Relaxed structures: Pm-3m CsPbCl3(110) on Fd-3m Ge(110)

1 cell of CsPbCl3(110) on 2 of Ge(110), with [001] along [001]; the film is strained by +0.6% and +0.6% in the plane and −0.5% along its normal. The learned potential PET-MAD placed the film on the substrate, for up to three pairs of terminations. DFT then relaxed up to 6 Å on each side of the interface, with the rest of the substrate held and the rest of the film rigid, and the same atoms of each slab alone.

The interface (15 Cl, 5 Cs, 44 Ge, 4 H and 5 Pb atoms), relaxed in r2SCAN+rVV10:
73
Lattice="0 5.658 0 -8.0016 0 0 0 0 56" pbc="T T F"
H -7.991 1.942 7.348
H -3.99 1.942 7.348
H -6 5.136 7.345
H -1.999 5.136 7.345
Ge -7.998 2.852 8.59
Ge -3.997 2.852 8.59
Ge -5.997 4.229 8.59
Ge -1.997 4.229 8.59
Ge -5.998 0.001 10.562
Ge -1.997 0.001 10.562
Ge -7.998 1.418 10.561
Ge -3.997 1.418 10.561
Ge -8 2.829 12.564
Ge -3.999 2.829 12.564
Ge -5.999 4.246 12.564
Ge -1.998 4.246 12.564
Ge -6.001 0 14.565
Ge -2 0 14.565
Ge -4.001 1.415 14.565
Ge 0 1.415 14.565
Ge -4.001 2.829 16.565
Ge 0 2.829 16.565
Ge -6.001 4.244 16.565
Ge -2 4.244 16.565
Ge -6.001 0 18.565
Ge -2 0 18.565
Ge -4.001 1.415 18.565
Ge 0 1.415 18.565
Ge -4.001 2.829 20.566
Ge 0 2.829 20.566
Ge -6.001 4.244 20.566
Ge -2 4.244 20.566
Ge -6.001 0 22.566
Ge -2 0 22.566
Ge -4.001 1.415 22.566
Ge 0 1.415 22.566
Ge -7.993 2.824 24.573
Ge -4.019 2.82 24.584
Ge -2.007 4.224 24.556
Ge -6.001 4.268 24.588
Ge -2.035 0.032 26.563
Ge -7.967 1.373 26.554
Ge -4.039 1.45 26.617
Ge -5.982 5.561 26.685
Ge -2.155 3.932 28.23
Ge -7.899 3.023 28.415
Ge -4.157 2.664 28.81
Ge -5.907 4.475 28.922
Cl -0.25 1.613 30.247
Pb -3.1 1.639 31.443
Cl -2.913 4.354 31.931
Cs -7.406 4.473 32.26
Cl -5.325 1.648 33.162
Cl -1.206 1.614 33.931
Pb -6.917 1.629 35.605
Cl -6.917 4.458 35.605
Cs -2.916 4.458 35.605
Cl -4.916 1.629 37.584
Cl -0.915 1.629 37.584
Pb -2.916 1.629 39.564
Cs -6.917 4.458 39.564
Cl -2.916 4.458 39.564
Cl -4.916 1.629 41.543
Cl -0.915 1.629 41.543
Pb -6.917 1.629 43.522
Cl -6.917 4.458 43.522
Cs -2.916 4.458 43.522
Cl -1.351 1.626 45.167
Cl -5.088 1.629 45.683
Cs -6.899 4.459 47.075
Cl -2.689 4.453 47.145
Pb -2.583 1.625 47.554
Cl -0.151 1.629 48.644

The strained slab of Pm-3m CsPbCl3(110) alone (15 Cl, 5 Cs and 5 Pb atoms), relaxed in r2SCAN+rVV10:
25
Lattice="0 5.658 0 -8.0016 0 0 0 0 32" pbc="T T F"
Cl -0.177 1.642 6.915
Pb -2.606 1.642 8.016
Cl -2.719 4.472 8.425
Cs -6.94 4.471 8.495
Cl -5.109 1.641 9.882
Cl -1.375 1.642 10.402
Pb -6.942 1.645 12.047
Cl -6.942 4.474 12.047
Cs -2.941 4.474 12.047
Cl -4.941 1.645 14.026
Cl -0.941 1.645 14.026
Pb -2.941 1.645 16.006
Cs -6.942 4.474 16.006
Cl -2.941 4.474 16.006
Cl -4.941 1.645 17.985
Cl -0.941 1.645 17.985
Pb -6.942 1.645 19.964
Cl -6.942 4.474 19.964
Cs -2.941 4.474 19.964
Cl -1.376 1.641 21.609
Cl -5.113 1.644 22.125
Cs -6.924 4.475 23.517
Cl -2.714 4.469 23.587
Pb -2.608 1.641 23.996
Cl -0.176 1.645 25.085
